Relaxed structures: CuAl2 with Zn on 6 of 16 Al sites

The cell and atoms relaxed within their starting symmetry. The learned potential PET-MAD chose the sites of any additives.

The crystal (Al10Cu8Zn6), relaxed in r2SCAN:
{"group": "Imm2", "cell": {"a": 8.517, "b": 8.568, "c": 9.344}, "sites": [["Al", "4c", 0.1596, 0, 0.2527], ["Al", "4c", 0.1597, 0.5, 0.4972], ["Al", "4d", 0, 0.1587, 0.501], ["Al", "4d", 0, 0.3404, 0.2463], ["Al", "4d", 0, 0.3422, 0.7533], ["Cu", "8e", 0.2479, 0.2547, 0.625], ["Cu", "8e", 0.2485, 0.2507, 0.3749], ["Zn", "4c", 0.1562, 0, 0.7477], ["Zn", "4c", 0.1576, 0.5, 0.0026], ["Zn", "4d", 0, 0.1556, 0.9993]]}
